Relaxed structures from a DFT study of interstitial Cr in Ge4Se3S (P-1)

They can include metastable forms and reference structures, such as a clean host or a free molecule. Learned potentials proposed many of the starting structures, and made any amorphous part.

A periodic cell (CrGe32S8Se24, charge +4, net moment 2 μB), relaxed in HSE06:
65
Lattice="-11.7588 0.0165 -0.0215 3.5389 -2.9523 -10.8487 -3.7098 -11.5476 0.0072" pbc="T T T"
Ge -9.535 -10.283 -10.395
Ge -12.035 -13.505 -9.732
Ge -6.971 -7.663 -9.573
Ge -6.026 -13.386 -9.504
Ge -3.463 -10.536 -9.465
Ge -1.161 -7.697 -9.475
Ge -4.629 -4.674 -9.464
Se -8.558 -13.683 -9.358
Ge 1.281 -4.833 -9.437
Se -2.755 -13.825 -9.32
Se -5.986 -10.881 -9.274
Se -9.494 -7.986 -9.328
Se -3.645 -7.995 -9.276
Se -1.226 -5.18 -9.27
Se -7.099 -5.132 -9.316
Se -11.538 -11.091 -9.018
Cr -9.848 -12.428 -7.68
Se -7.98 -2.348 -7.172
S -3.063 -10.926 -7.07
Se -6.524 -7.928 -7.051
S -9.987 -5.224 -7.117
S -4.158 -5.072 -7.122
Se -1.903 -2.197 -7.039
Se -0.704 -7.968 -6.945
Ge -3.041 -13.363 -6.805
Ge -6.206 -10.443 -6.767
Ge -9.9 -7.612 -6.776
Ge -4.056 -7.457 -6.813
Ge -7.599 -4.811 -6.82
Ge -1.798 -4.719 -6.799
S -8.583 -10.756 -6.676
Ge -0.867 -10.426 -6.259
Ge -8.555 -12.851 -5.512
Ge -1.866 -7.055 -4.451
Ge -8.99 -1.313 -4.269
Ge -4.427 -9.697 -4.177
Ge -11.276 -4.019 -4.193
Ge -10.137 -9.609 -4.129
Ge -7.862 -6.89 -4.135
Ge -5.376 -3.973 -4.066
Se -4.372 -12.292 -3.907
S -1.975 -9.447 -3.939
Se -11.172 -6.565 -3.906
Se -5.326 -6.486 -3.854
Se -10.214 -12.201 -3.751
S -7.776 -9.288 -3.752
S -8.89 -3.658 -3.825
Ge -2.991 -1.378 -3.824
S -2.964 -3.666 -3.657
Se -9.405 -0.745 -1.773
Se -10.707 -9.393 -1.664
Se -2.483 -6.48 -1.677
Se -11.764 -3.637 -1.673
Se -4.854 -9.34 -1.644
Se -8.296 -6.47 -1.615
Se -5.92 -3.629 -1.61
Se -3.557 -0.664 -1.583
Ge -13.202 -9.79 -1.513
Ge -7.384 -9.607 -1.397
Ge -10.781 -6.874 -1.404
Ge -8.463 -3.931 -1.41
Ge -4.992 -6.827 -1.348
Ge -0.12 -1.144 -1.34
Ge -2.489 -3.965 -1.246
Ge -6.016 -1.145 -1.168

A periodic cell (CrGe32S8Se24, charge +3, net moment 3 μB), relaxed in DD-RSH-CAM:
65
Lattice="-11.7588 0.0165 -0.0215 3.5389 -2.9523 -10.8487 -3.7098 -11.5476 0.0072" pbc="T T T"
Ge -3.755 -10.293 -10.479
Ge -11.713 -13.422 -9.573
Ge -7.056 -7.598 -9.641
Ge -5.763 -13.373 -9.477
Ge -1.133 -7.667 -9.529
Ge 1.328 -4.756 -9.534
Ge -9.261 -10.548 -9.448
Ge -4.486 -4.828 -9.411
Se -2.468 -13.769 -9.265
Se -0.027 -10.903 -9.261
Se -3.67 -8.084 -9.26
Se -9.529 -8.017 -9.299
Se -7.035 -5.088 -9.265
Se -8.276 -13.814 -9.206
Se -5.836 -10.798 -9.165
Se -1.197 -5.112 -9.249
Cr -4.616 -9.422 -7.342
S -9.997 -5.097 -7.173
Se -7.618 -2.21 -7.059
S -2.849 -10.955 -7.023
S -9.009 -10.945 -6.988
Se -0.713 -7.969 -7.038
Se -6.616 -7.929 -7.033
Se -1.672 -2.146 -7.005
S -3.975 -5.022 -6.928
Ge -12.288 -10.478 -6.752
Ge -9.964 -7.486 -6.83
Ge -7.628 -4.73 -6.805
Ge -2.877 -13.34 -6.74
Ge -1.565 -4.679 -6.741
Ge -5.11 -1.825 -6.724
Ge -6.945 -10.39 -6.038
Ge -3.988 -7.122 -5.933
Ge -7.821 -7.037 -4.575
Ge -4.171 -9.863 -4.154
Ge -10.307 -9.818 -4.21
Ge -5.43 -3.832 -4.186
Ge -8.965 -1.186 -4.195
Ge -1.927 -7.06 -4.096
Ge 0.433 -3.937 -4.148
Ge -3.021 -1.17 -4.137
S -7.823 -9.421 -3.973
Se -11.266 -6.516 -3.94
Se -5.372 -6.468 -3.915
Se -10.148 -12.33 -3.843
Se -4.212 -12.342 -3.813
S -1.837 -9.407 -3.78
S -8.943 -3.594 -3.841
S -3.043 -3.537 -3.822
Se -8.393 -6.44 -1.866
Se -10.625 -9.394 -1.683
Se -4.753 -9.438 -1.697
Se -2.396 -6.463 -1.701
Se -5.978 -3.618 -1.678
Se -9.358 -0.719 -1.662
Se -3.508 -0.75 -1.656
Se -11.83 -3.602 -1.65
Ge -8.508 -3.889 -1.483
Ge -13.135 -9.758 -1.36
Ge -7.241 -9.813 -1.417
Ge -10.865 -6.875 -1.402
Ge -2.595 -3.892 -1.423
Ge -4.819 -6.953 -1.311
Ge -6.049 -1.083 -1.328
Ge -0.093 -1.086 -1.26

A periodic cell (CrGe32S8Se24, charge +2, net moment 4 μB), relaxed in DD-RSH-CAM:
65
Lattice="-11.7588 0.0165 -0.0215 3.5389 -2.9523 -10.8487 -3.7098 -11.5476 0.0072" pbc="T T T"
Ge -4.849 -4.527 -10.419
Ge -11.833 -13.415 -9.556
Ge -5.949 -13.447 -9.553
Ge -3.483 -10.545 -9.517
Ge -1.068 -7.676 -9.535
Ge -6.905 -7.583 -9.549
Ge -9.299 -10.593 -9.402
Ge 1.372 -4.808 -9.442
Se -8.445 -13.828 -9.297
Se -2.562 -13.824 -9.251
Se -7.028 -5.057 -9.278
Se -6.003 -10.893 -9.249
Se -0.081 -10.903 -9.217
Se -9.412 -8.033 -9.218
Se -3.57 -8.021 -9.247
Se -1.148 -5.146 -9.244
Cr -5.692 -3.733 -7.304
S -3.033 -10.913 -7.135
Se -0.676 -8.02 -7.017
Se -6.489 -7.887 -7.046
S -3.903 -5.254 -7.041
S -10.138 -5.165 -7.001
Se -7.704 -2.174 -6.99
Se -1.814 -2.21 -7.05
S -8.801 -10.745 -6.933
Ge -3.022 -13.3 -6.784
Ge -0.668 -10.545 -6.762
Ge -6.389 -10.413 -6.745
Ge -9.926 -7.59 -6.723
Ge -3.975 -7.608 -6.723
Ge -1.614 -4.744 -6.721
Ge -8.063 -4.64 -6.051
Ge -8.774 -12.865 -5.939
Ge -8.962 -1.241 -4.54
Ge -10.238 -9.614 -4.176
Ge -2.023 -6.988 -4.164
Ge -5.294 -4.08 -4.158
Ge 0.318 -4.047 -4.186
Ge -4.368 -9.727 -4.125
Ge -7.842 -6.964 -4.136
Ge -3.023 -1.242 -4.075
S -8.966 -3.629 -3.958
Se -10.203 -12.226 -3.899
Se -4.301 -12.309 -3.843
S -1.989 -9.389 -3.787
S -7.845 -9.33 -3.802
Se -5.328 -6.57 -3.81
Se -11.266 -6.542 -3.831
S -2.964 -3.609 -3.77
Se -9.47 -0.676 -1.841
Se -10.764 -9.378 -1.68
Se -8.322 -6.499 -1.656
Se -11.764 -3.632 -1.683
Se -5.902 -3.63 -1.719
Se -3.515 -0.691 -1.662
Se -4.876 -9.393 -1.613
Se -2.427 -6.503 -1.638
Ge -8.399 -4.005 -1.465
Ge -13.291 -9.678 -1.442
Ge -7.401 -9.672 -1.397
Ge -4.917 -6.865 -1.255
Ge -10.849 -6.849 -1.307
Ge -2.516 -3.993 -1.34
Ge -5.963 -1.134 -1.34
Ge -0.168 -1.136 -1.302

A periodic cell (CrGe32S8Se24, charge +1, net moment 5 μB), relaxed in DD-RSH-CAM:
65
Lattice="-11.7588 0.0165 -0.0215 3.5389 -2.9523 -10.8487 -3.7098 -11.5476 0.0072" pbc="T T T"
Ge -6.999 -7.605 -9.6
Ge -1.183 -7.59 -9.579
Ge -5.856 -13.476 -9.511
Ge -11.735 -13.434 -9.478
Ge 1.284 -4.728 -9.492
Ge -9.291 -10.555 -9.438
Ge -3.351 -10.526 -9.421
Ge -4.541 -4.759 -9.397
Se -5.87 -10.924 -9.304
Se -9.511 -7.997 -9.323
Se -8.37 -13.776 -9.152
Se -2.498 -13.766 -9.154
Se -3.639 -8 -9.15
Se -7.067 -5.109 -9.175
Se -1.229 -5.085 -9.168
Se -0.023 -10.915 -9.129
S -8.729 -10.872 -7.051
Se -6.535 -8.034 -7.07
S -10.009 -5.126 -7.105
S -2.964 -10.892 -7.029
Se -0.708 -7.946 -7.037
Ge -10.056 -7.444 -6.964
S -4.115 -5.085 -7.01
Se -7.625 -2.213 -6.962
Se -1.759 -2.169 -6.999
Ge -6.281 -10.606 -6.837
Ge -12.368 -10.485 -6.681
Ge -7.607 -4.755 -6.69
Ge -8.802 -13.327 -6.62
Ge -2.95 -13.297 -6.641
Ge -4.036 -7.484 -6.606
Ge -1.733 -4.708 -6.647
Cr -8.552 -8.822 -5.412
Ge -10.652 -9.808 -4.063
Ge -2.009 -6.979 -4.077
Ge -7.841 -6.601 -4.098
Ge -5.366 -3.921 -4.105
Ge 0.38 -3.949 -4.07
Ge -9.065 -1.172 -4.085
Ge -6.897 -12.558 -4.021
Ge -4.459 -9.689 -4.04
Se -10.259 -12.258 -3.778
Se -4.364 -12.227 -3.803
S -7.241 -9.771 -3.77
Se -11.268 -6.471 -3.833
Se -5.364 -6.469 -3.804
S -8.988 -3.572 -3.763
S -3.037 -3.564 -3.754
S -1.878 -9.367 -3.732
Se -10.68 -9.354 -1.62
Se -8.319 -6.452 -1.647
Se -2.431 -6.474 -1.598
Se -5.984 -3.567 -1.613
Se -11.876 -3.539 -1.611
Se -9.457 -0.666 -1.59
Se -4.738 -9.374 -1.508
Se -3.54 -0.757 -1.497
Ge -13.258 -9.663 -1.389
Ge -7.304 -9.739 -1.41
Ge -8.498 -3.899 -1.395
Ge -2.646 -3.917 -1.416
Ge -4.905 -6.851 -1.263
Ge -10.825 -6.819 -1.348
Ge -0.212 -1.022 -1.302
Ge -6.063 -1.05 -1.246

A periodic cell (CrGe32S8Se24, net moment 4 μB), relaxed in DD-RSH-CAM:
65
Lattice="-11.7588 0.0165 -0.0215 3.5389 -2.9523 -10.8487 -3.7098 -11.5476 0.0072" pbc="T T T"
Ge -6.993 -7.59 -9.626
Ge -1.162 -7.592 -9.562
Ge -5.87 -13.482 -9.518
Ge -11.725 -13.408 -9.452
Ge 1.32 -4.733 -9.454
Ge -9.295 -10.543 -9.44
Ge -3.344 -10.522 -9.427
Ge -4.544 -4.765 -9.408
Se -5.869 -10.921 -9.325
Se -9.499 -7.987 -9.301
Se -8.379 -13.779 -9.151
Se -7.055 -5.107 -9.195
Se -1.201 -5.085 -9.159
Se -2.488 -13.77 -9.143
Se -0.028 -10.89 -9.125
Se -3.622 -8.003 -9.141
S -8.725 -10.866 -7.056
Se -6.531 -8.029 -7.078
S -9.972 -5.133 -7.062
S -2.968 -10.886 -7.034
Se -0.688 -7.935 -7.02
S -4.099 -5.096 -7.004
Se -1.758 -2.175 -7.005
Ge -6.271 -10.601 -6.86
Ge -10.026 -7.453 -6.918
Se -7.64 -2.155 -6.938
Ge -12.364 -10.486 -6.659
Ge -8.819 -13.305 -6.601
Ge -2.949 -13.287 -6.635
Ge -4.04 -7.488 -6.576
Ge -7.574 -4.736 -6.615
Ge -1.727 -4.715 -6.64
Cr -8.486 -8.83 -5.358
Ge -7.962 -6.512 -4.172
Ge -10.634 -9.755 -4.068
Ge -2.035 -6.972 -4.07
Ge -5.357 -4.004 -4.109
Ge 0.37 -3.926 -4.075
Ge -9.068 -1.109 -4.08
Ge -6.897 -12.572 -4.032
Ge -4.472 -9.708 -4.045
Se -4.349 -12.251 -3.793
Se -10.248 -12.228 -3.781
S -7.175 -9.96 -3.826
Se -11.284 -6.46 -3.842
Se -5.426 -6.535 -3.823
S -3.022 -3.654 -3.751
S -9.011 -3.493 -3.76
S -1.9 -9.357 -3.731
Se -8.363 -6.397 -1.694
Se -10.697 -9.327 -1.629
Se -2.45 -6.505 -1.589
Se -11.875 -3.56 -1.609
Se -5.998 -3.584 -1.628
Se -9.45 -0.626 -1.58
Ge -7.311 -9.782 -1.489
Se -4.749 -9.398 -1.511
Se -3.519 -0.805 -1.493
Ge -13.274 -9.626 -1.39
Ge -10.841 -6.787 -1.353
Ge -8.527 -3.865 -1.399
Ge -2.655 -3.945 -1.423
Ge -4.939 -6.871 -1.299
Ge -6.046 -1.071 -1.264
Ge -0.197 -1.034 -1.286

A periodic cell (CrGe32S8Se24, charge +4, net moment 4 μB), relaxed in DD-RSH-CAM:
65
Lattice="-11.7588 0.0165 -0.0215 3.5389 -2.9523 -10.8487 -3.7098 -11.5476 0.0072" pbc="T T T"
Ge -9.585 -10.277 -10.398
Ge -0.309 -13.451 -9.748
Ge -6.976 -7.651 -9.625
Ge -5.95 -13.424 -9.494
Ge -3.451 -10.571 -9.456
Ge -1.142 -7.69 -9.502
Ge -4.577 -4.774 -9.479
Ge 1.284 -4.821 -9.452
Se -8.425 -13.815 -9.426
Se -2.768 -13.818 -9.291
Se -5.976 -10.919 -9.271
Se -9.483 -7.979 -9.322
Se -3.623 -8.034 -9.259
Se -7.071 -5.13 -9.307
Se -1.232 -5.161 -9.236
Se 0.076 -11.003 -9.046
Cr -9.869 -12.384 -7.839
Se -7.999 -2.334 -7.199
S -3.061 -10.93 -7.055
Se -6.509 -7.96 -7.09
S -9.981 -5.224 -7.117
S -4.128 -5.113 -7.109
Se -0.689 -7.957 -6.954
Se -1.885 -2.212 -7.018
Ge -3.012 -13.358 -6.751
Ge -9.89 -7.613 -6.759
Ge -4.049 -7.489 -6.789
Ge -7.612 -4.779 -6.8
S -8.581 -10.765 -6.676
Ge -6.222 -10.463 -6.744
Ge -1.778 -4.737 -6.748
Ge -0.842 -10.43 -6.282
Ge -8.556 -12.898 -5.555
Ge -1.885 -7.05 -4.462
Ge -8.982 -1.285 -4.276
Ge -4.407 -9.713 -4.191
Ge -10.148 -9.63 -4.167
Ge -11.277 -4.006 -4.199
Ge -7.881 -6.894 -4.146
Ge -5.392 -3.977 -4.081
Se -4.334 -12.291 -3.858
S -1.963 -9.439 -3.926
Se -11.193 -6.544 -3.87
Se -10.204 -12.206 -3.75
S -7.797 -9.287 -3.755
Se -5.356 -6.495 -3.823
S -8.896 -3.633 -3.81
Ge -2.988 -1.33 -3.835
S -2.983 -3.64 -3.653
Se -9.396 -0.739 -1.762
Se -10.709 -9.389 -1.68
Se -2.506 -6.462 -1.685
Se -11.778 -3.621 -1.678
Se -4.871 -9.348 -1.64
Se -8.324 -6.453 -1.626
Se -5.936 -3.618 -1.608
Se -3.55 -0.655 -1.56
Ge -13.201 -9.79 -1.49
Ge -7.401 -9.606 -1.385
Ge -10.796 -6.882 -1.371
Ge -8.477 -3.914 -1.39
Ge -5.01 -6.833 -1.304
Ge -0.107 -1.131 -1.3
Ge -2.508 -3.944 -1.248
Ge -6.016 -1.118 -1.159

A periodic cell (CrGe32S8Se24, charge +1, net moment 5 μB), relaxed in HSE06:
65
Lattice="-11.7588 0.0165 -0.0215 3.5389 -2.9523 -10.8487 -3.7098 -11.5476 0.0072" pbc="T T T"
Ge -11.851 -13.355 -9.567
Ge -5.916 -13.384 -9.575
Ge -9.389 -10.5 -9.483
Ge -6.935 -7.664 -9.466
Ge -1.061 -7.697 -9.495
Ge -3.46 -10.529 -9.379
Ge -4.5 -4.775 -9.42
Ge 1.435 -4.754 -9.41
Se -8.422 -13.773 -9.304
Se -1.08 -5.148 -9.294
Se -5.983 -10.892 -9.158
Se -0.142 -10.871 -9.15
Se -9.453 -7.991 -9.165
Se -2.55 -13.778 -9.129
Se -3.573 -7.996 -9.138
Se -6.986 -5.13 -9.146
S -8.911 -10.908 -7.083
S -9.923 -5.112 -7.053
Se -1.75 -2.27 -7.058
S -3.027 -10.861 -7.003
Se -6.539 -7.998 -6.954
Se -0.669 -7.954 -6.99
S -3.937 -5.089 -7.033
Se -7.664 -2.17 -7.045
Ge -8.962 -13.23 -6.945
Ge -1.49 -4.835 -6.829
Ge -6.514 -10.535 -6.682
Ge -9.913 -7.516 -6.669
Ge -7.568 -4.72 -6.682
Ge -2.954 -13.256 -6.598
Ge -0.643 -10.488 -6.643
Ge -4.015 -7.559 -6.616
Cr -3.736 -3.058 -5.438
Ge -6.761 -12.42 -4.118
Ge -10.295 -9.7 -4.071
Ge -4.289 -9.7 -4.09
Ge -7.977 -6.937 -4.068
Ge -5.795 -4.033 -4.096
Ge -8.977 -1.189 -4.084
Ge -2.1 -6.796 -4.012
Ge 0.341 -3.918 -4.033
Se -10.192 -12.236 -3.823
Se -4.289 -12.244 -3.801
S -7.904 -9.337 -3.753
Se -5.463 -6.485 -3.788
Se -11.331 -6.435 -3.818
S -2.48 -3.983 -3.768
S -8.855 -3.577 -3.752
S -1.961 -9.346 -3.743
Se -5.873 -3.582 -1.653
Se -3.53 -0.692 -1.676
Se -10.8 -9.319 -1.601
Se -4.907 -9.345 -1.611
Se -8.374 -6.439 -1.586
Se -9.412 -0.683 -1.617
Se -2.462 -6.526 -1.494
Se -11.711 -3.584 -1.535
Ge -13.325 -9.679 -1.433
Ge -7.413 -9.69 -1.402
Ge -2.513 -3.963 -1.408
Ge -8.446 -3.891 -1.404
Ge -6.029 -1.057 -1.363
Ge -10.886 -6.787 -1.323
Ge -4.982 -6.826 -1.259
Ge -0.125 -1.081 -1.276
